Relaxed structures: Pnma NiSi(001) on F-43m AlSb(110)

8 cells of NiSi(001) on 5 of AlSb(110), with [210] along [1-11]; the film is strained by +1.5% and −2.7% in the plane and +1.1% along its normal. The learned potential PET-MAD placed the film on the substrate, for up to three pairs of terminations. DFT then relaxed up to 6 Å on each side of the interface, with the rest of the substrate held and the rest of the film rigid, and the same atoms of each slab alone.

The interface (55 Al, 80 Ni, 55 Sb and 80 Si atoms), relaxed in r2SCAN+rVV10:
270
Lattice="-8.7189 6.1652 0 -4.3594 -12.3304 0 0 0 50.4" pbc="T T F"
Sb -6.543 -10.596 6.894
Sb -10.903 -4.431 6.894
Sb -6.543 -4.431 6.894
Sb -2.184 -4.431 6.894
Sb -6.543 1.735 6.894
Al -4.366 -11.844 7.704
Al -8.726 -5.679 7.704
Al -4.366 -5.679 7.704
Al -8.726 0.486 7.704
Al -4.366 0.486 7.704
Al -6.537 -9.275 9.222
Al -10.896 -3.109 9.222
Al -6.537 -3.109 9.222
Al -2.177 -3.109 9.222
Al -6.537 3.056 9.222
Sb -8.717 -7.724 9.36
Sb -4.357 -7.724 9.36
Sb -8.717 -1.559 9.36
Sb -4.357 -1.559 9.36
Sb -8.717 4.606 9.36
Al -4.36 -12.31 11.52
Sb -6.538 -10.76 11.474
Al -8.72 -6.145 11.52
Al -4.36 -6.145 11.52
Sb -10.897 -4.595 11.474
Sb -6.538 -4.595 11.474
Sb -2.178 -4.595 11.474
Al -8.72 0.02 11.52
Al -4.36 0.02 11.52
Sb -6.538 1.571 11.474
Al -6.539 -9.248 13.677
Sb -8.719 -7.707 13.677
Sb -4.359 -7.707 13.677
Al -10.899 -3.083 13.677
Al -6.539 -3.083 13.677
Al -2.18 -3.083 13.677
Sb -8.719 -1.541 13.677
Sb -4.359 -1.541 13.677
Al -6.539 3.083 13.677
Sb -8.719 4.624 13.677
Al -8.719 -6.165 15.857
Al -4.359 -6.165 15.857
Sb -10.899 -4.624 15.857
Sb -6.539 -4.624 15.857
Sb -2.18 -4.624 15.857
Al -8.719 0 15.857
Al -4.359 0 15.857
Al 0 0 15.857
Sb -6.539 1.541 15.857
Sb -2.18 1.541 15.857
Al -6.539 -9.248 18.036
Sb -8.719 -7.707 18.036
Sb -4.359 -7.707 18.036
Al -10.899 -3.083 18.036
Al -6.539 -3.083 18.036
Al -2.18 -3.083 18.036
Sb -8.719 -1.541 18.036
Sb -4.359 -1.541 18.036
Al -6.539 3.083 18.036
Sb -8.719 4.624 18.036
Al -8.719 -6.165 20.216
Al -4.359 -6.165 20.216
Sb -10.899 -4.624 20.216
Sb -6.539 -4.624 20.216
Sb -2.18 -4.624 20.216
Al -8.719 0 20.216
Al -4.359 0 20.216
Al 0 0 20.216
Sb -6.539 1.541 20.216
Sb -2.18 1.541 20.216
Al -6.539 -9.248 22.396
Sb -8.719 -7.707 22.396
Sb -4.359 -7.707 22.396
Al -10.899 -3.083 22.396
Al -6.539 -3.083 22.396
Al -2.18 -3.083 22.396
Sb -8.719 -1.541 22.396
Sb -4.359 -1.541 22.396
Al -6.539 3.083 22.396
Sb -8.719 4.624 22.396
Sb -6.506 -10.792 24.54
Sb -10.88 -4.711 24.541
Sb -6.526 -4.668 24.531
Al -4.317 0.048 24.492
Al -8.706 0.125 24.467
Al -4.337 -6.216 24.606
Sb -2.205 -4.619 24.564
Sb -6.495 1.575 24.559
Al -8.724 6.119 24.629
Al -8.701 -6.261 24.709
Al -6.465 -2.764 26.399
Al -10.785 -3.093 26.621
Sb -8.751 -1.414 26.591
Sb -4.184 -1.447 26.644
Al -6.589 -9.278 26.708
Sb -4.338 -7.842 26.768
Al -2.118 -3.135 26.767
Al -6.538 3.035 26.783
Sb -8.691 4.58 26.846
Sb -8.742 -7.748 27.045
Sb -6.71 -4.428 28.376
Sb -9.594 -4.541 28.664
Al -4.112 0.118 28.837
Sb -6.503 1.287 28.788
Sb -6.093 -10.755 28.919
Al -4.718 -6.265 28.867
Sb -2.661 -4.489 29.043
Al -7.988 -0.882 29.081
Al -0.361 -0.763 29.385
Al -8.754 -7.06 29.849
Si -6.301 -7.461 30.512
Si -7.884 3.294 30.54
Si -10.081 -2.878 30.645
Si -4.207 -1.428 30.69
Si -9.785 0.388 30.719
Si -11.818 -5.772 30.757
Si -5.924 -4.254 30.811
Si -3.743 1.962 30.875
Ni -5.924 -9.622 31.217
Ni -9.702 -5.075 31.21
Ni -3.719 -3.515 31.23
Ni -2.451 0.05 31.2
Ni -7.569 1.157 31.173
Ni -10.599 -7.671 31.298
Ni -4.666 -6.11 31.33
Ni -8.491 -1.453 31.255
Ni -8.11 -8.41 31.848
Ni -11.89 -3.801 31.849
Ni -9.724 2.366 31.826
Ni -8.869 4.986 31.843
Ni -5.947 -2.296 31.921
Ni -11.024 -1.155 31.879
Ni -5.02 0.407 31.927
Ni -7.221 -5.767 31.954
Si -8.022 -3.565 32.242
Si -5.896 2.593 32.315
Si -5.152 -11.304 32.443
Si -4.41 -8.157 32.384
Si -2.241 -1.992 32.384
Si -3.021 -5.17 32.527
Si -7.049 -0.451 32.64
Si -9.227 -6.635 32.708
Si -6.623 -9.194 33.381
Si -10.443 -4.502 33.409
Si -4.427 -3.024 33.417
Si -9.352 -1.449 33.424
Si -3.349 0.119 33.392
Si -8.271 1.671 33.379
Si -7.181 4.709 33.401
Si -5.549 -6.062 33.454
Ni -6.54 -4.022 34.019
Ni -4.354 2.126 34.018
Ni -9.25 3.674 34.048
Ni -7.573 -7.17 34.098
Ni -12.491 -5.605 34.088
Ni -11.432 -2.506 34.06
Ni -5.399 -0.979 34.084
Ni -10.298 0.557 34.108
Ni -6.23 -11.001 34.696
Ni -5.156 -7.939 34.673
Ni -4.045 -4.835 34.733
Ni -8.962 -3.288 34.67
Ni -2.962 -1.728 34.666
Ni -7.864 -0.167 34.746
Ni -6.791 2.87 34.679
Ni -10.056 -6.348 34.767
Si -4.15 -9.927 35.342
Si -9.068 -8.4 35.344
Si -3.066 -6.853 35.349
Si -7.95 -5.287 35.337
Si -1.971 -3.743 35.335
Si -6.887 -2.219 35.339
Si -0.881 -0.673 35.349
Si -5.77 0.878 35.343
Si -6.747 -7.407 36.232
Si -11.651 -5.866 36.232
Si -5.657 -4.324 36.232
Si -10.561 -2.783 36.232
Si -4.567 -1.242 36.232
Si -9.471 0.299 36.232
Si -3.477 1.841 36.232
Si -8.382 3.382 36.232
Ni -5.752 -9.426 36.853
Ni -4.662 -6.344 36.853
Ni -9.566 -4.802 36.853
Ni -3.572 -3.261 36.853
Ni -8.476 -1.72 36.853
Ni -2.482 -0.179 36.853
Ni -7.387 1.363 36.853
Ni -6.297 4.445 36.853
Ni -8.205 -8.655 37.537
Ni -7.115 -5.572 37.537
Ni -12.019 -4.031 37.537
Ni -6.025 -2.489 37.537
Ni -10.929 -0.948 37.537
Ni -4.935 0.593 37.537
Ni -9.839 2.134 37.537
Ni -8.749 5.217 37.537
Si -5.386 -11.261 38.157
Si -4.296 -8.178 38.157
Si -9.2 -6.637 38.157
Si -3.206 -5.095 38.157
Si -8.11 -3.554 38.157
Si -2.116 -2.013 38.157
Si -7.02 -0.472 38.157
Si -5.93 2.611 38.157
Si -6.603 -9.165 39.036
Si -5.513 -6.082 39.036
Si -10.418 -4.541 39.036
Si -4.423 -3 39.036
Si -9.328 -1.458 39.036
Si -3.333 0.083 39.036
Si -8.238 1.624 39.036
Si -7.148 4.707 39.036
Ni -7.596 -7.149 39.669
Ni -12.5 -5.608 39.669
Ni -6.506 -4.067 39.669
Ni -11.41 -2.525 39.669
Ni -5.416 -0.984 39.669
Ni -10.32 0.557 39.669
Ni -4.326 2.098 39.669
Ni -9.23 3.64 39.669
Ni -5.16 -7.914 40.323
Ni -10.064 -6.372 40.323
Ni -4.07 -4.831 40.323
Ni -8.975 -3.29 40.323
Ni -2.98 -1.748 40.323
Ni -7.885 -0.207 40.323
Ni -1.89 1.334 40.323
Ni -6.795 2.876 40.323
Si -4.172 -9.933 40.929
Si -9.076 -8.391 40.929
Si -3.082 -6.85 40.929
Si -7.987 -5.309 40.929
Si -1.992 -3.768 40.929
Si -6.897 -2.226 40.929
Si -0.902 -0.685 40.929
Si -5.807 0.856 40.929
Si -6.749 -7.406 41.892
Si -11.654 -5.864 41.892
Si -5.659 -4.323 41.892
Si -10.564 -2.782 41.892
Si -4.569 -1.241 41.892
Si -9.474 0.301 41.892
Si -3.48 1.842 41.892
Si -8.384 3.383 41.892
Ni -5.786 -9.417 42.408
Ni -4.696 -6.334 42.408
Ni -9.601 -4.793 42.408
Ni -3.606 -3.252 42.408
Ni -8.511 -1.711 42.408
Ni -2.516 -0.169 42.408
Ni -7.421 1.372 42.408
Ni -6.331 4.455 42.408
Ni -8.284 -8.635 43.082
Ni -7.194 -5.553 43.082
Ni -12.098 -4.011 43.082
Ni -6.104 -2.47 43.082
Ni -11.008 -0.929 43.082
Ni -5.014 0.612 43.082
Ni -9.918 2.154 43.082
Ni -8.829 5.236 43.082
Si -5.364 -11.256 43.571
Si -4.274 -8.173 43.571
Si -9.178 -6.632 43.571
Si -3.184 -5.091 43.571
Si -8.088 -3.549 43.571
Si -2.094 -2.008 43.571
Si -6.998 -0.467 43.571
Si -5.909 2.616 43.571

The strained slab of Pnma NiSi(001) alone (80 Ni and 80 Si atoms), relaxed in r2SCAN+rVV10:
160
Lattice="-8.7189 6.1652 0 -4.3594 -12.3304 0 0 0 25.92" pbc="T T F"
Si -11.142 -6.019 6.498
Si -5.178 -4.447 6.471
Si -8.962 0.146 6.498
Si -2.998 1.718 6.471
Si -6.968 -7.336 6.823
Si -10.737 -2.743 6.753
Si -4.788 -1.171 6.822
Si -8.557 3.422 6.755
Ni -4.828 -6.55 7.115
Ni -9.524 -4.606 7.116
Ni -8.605 -1.949 7.092
Ni -2.648 -0.384 7.115
Ni -7.344 1.559 7.117
Ni -6.425 4.217 7.092
Ni -5.743 -9.196 7.154
Ni -3.563 -3.031 7.154
Ni -8.273 -8.914 7.707
Ni -6.975 -5.306 7.658
Ni -12.079 -4.313 7.683
Ni -6.093 -2.748 7.707
Ni -10.787 -0.711 7.663
Ni -4.795 0.859 7.658
Ni -9.899 1.852 7.683
Ni -8.608 5.454 7.663
Si -9.101 -6.689 8.054
Si -6.921 -0.524 8.053
Si -5.473 -11.245 8.236
Si -4.007 -8.265 8.198
Si -3.293 -5.08 8.236
Si -1.828 -2.1 8.198
Si -8.104 -3.567 8.473
Si -5.924 2.598 8.472
Si -5.509 -6.085 9.234
Si -10.416 -4.59 9.226
Si -9.301 -1.434 9.229
Si -3.329 0.081 9.234
Si -8.236 1.575 9.226
Si -7.121 4.732 9.229
Si -6.611 -9.176 9.262
Si -4.431 -3.011 9.262
Ni -7.582 -7.149 9.786
Ni -5.402 -0.983 9.786
Ni -12.483 -5.616 9.877
Ni -6.456 -4.081 9.906
Ni -11.349 -2.541 9.86
Ni -10.304 0.549 9.877
Ni -4.277 2.084 9.906
Ni -9.169 3.624 9.86
Ni -6.19 -11.024 10.516
Ni -5.103 -7.928 10.508
Ni -10.001 -6.394 10.515
Ni -4.01 -4.859 10.516
Ni -2.924 -1.762 10.508
Ni -7.822 -0.229 10.514
Ni -8.934 -3.305 10.555
Ni -6.754 2.86 10.555
Si -4.111 -9.94 11.148
Si -7.933 -5.34 11.148
Si -1.931 -3.775 11.148
Si -5.753 0.825 11.148
Si -9.006 -8.391 11.153
Si -3.024 -6.874 11.152
Si -6.826 -2.226 11.153
Si -0.845 -0.708 11.152
Si -6.708 -7.432 12.039
Si -11.612 -5.891 12.039
Si -5.618 -4.349 12.039
Si -10.522 -2.808 12.039
Si -4.528 -1.267 12.039
Si -9.432 0.274 12.039
Si -3.438 1.816 12.039
Si -8.342 3.357 12.039
Ni -5.713 -9.451 12.659
Ni -4.623 -6.369 12.659
Ni -9.527 -4.827 12.659
Ni -3.533 -3.286 12.659
Ni -8.438 -1.745 12.659
Ni -2.443 -0.204 12.659
Ni -7.348 1.338 12.659
Ni -6.258 4.42 12.659
Ni -8.166 -8.68 13.343
Ni -7.076 -5.597 13.343
Ni -11.98 -4.056 13.343
Ni -5.986 -2.514 13.343
Ni -10.89 -0.973 13.343
Ni -4.896 0.568 13.343
Ni -9.8 2.11 13.343
Ni -8.71 5.192 13.343
Si -5.346 -11.286 13.964
Si -4.257 -8.203 13.964
Si -9.161 -6.662 13.964
Si -3.167 -5.12 13.964
Si -8.071 -3.579 13.964
Si -2.077 -2.038 13.964
Si -6.981 -0.497 13.964
Si -5.891 2.586 13.964
Si -6.564 -9.19 14.842
Si -5.474 -6.107 14.842
Si -10.379 -4.566 14.842
Si -4.384 -3.025 14.842
Si -9.289 -1.483 14.842
Si -3.294 0.058 14.842
Si -8.199 1.599 14.842
Si -7.109 4.682 14.842
Ni -7.556 -7.174 15.475
Ni -12.461 -5.633 15.475
Ni -6.467 -4.092 15.475
Ni -11.371 -2.55 15.475
Ni -5.377 -1.009 15.475
Ni -10.281 0.532 15.475
Ni -4.287 2.073 15.475
Ni -9.191 3.615 15.475
Ni -5.121 -7.939 16.13
Ni -10.025 -6.397 16.13
Ni -4.031 -4.856 16.13
Ni -8.935 -3.315 16.13
Ni -2.941 -1.773 16.13
Ni -7.846 -0.232 16.13
Ni -1.851 1.309 16.13
Ni -6.756 2.85 16.13
Si -4.133 -9.958 16.735
Si -9.037 -8.416 16.735
Si -3.043 -6.875 16.735
Si -7.948 -5.334 16.735
Si -1.953 -3.793 16.735
Si -6.858 -2.251 16.735
Si -0.863 -0.71 16.735
Si -5.768 0.831 16.735
Si -6.71 -7.431 17.699
Si -11.615 -5.889 17.699
Si -5.62 -4.348 17.699
Si -10.525 -2.807 17.699
Si -4.53 -1.266 17.699
Si -9.435 0.276 17.699
Si -3.441 1.817 17.699
Si -8.345 3.358 17.699
Ni -5.747 -9.442 18.215
Ni -4.657 -6.359 18.215
Ni -9.561 -4.818 18.215
Ni -3.567 -3.277 18.215
Ni -8.472 -1.736 18.215
Ni -2.477 -0.194 18.215
Ni -7.382 1.347 18.215
Ni -6.292 4.43 18.215
Ni -8.245 -8.66 18.888
Ni -7.155 -5.578 18.888
Ni -12.059 -4.036 18.888
Ni -6.065 -2.495 18.888
Ni -10.969 -0.954 18.888
Ni -4.975 0.587 18.888
Ni -9.879 2.129 18.888
Ni -8.79 5.211 18.888
Si -5.325 -11.281 19.377
Si -4.235 -8.198 19.377
Si -9.139 -6.657 19.377
Si -3.145 -5.116 19.377
Si -8.049 -3.574 19.377
Si -2.055 -2.033 19.377
Si -6.959 -0.492 19.377
Si -5.87 2.591 19.377
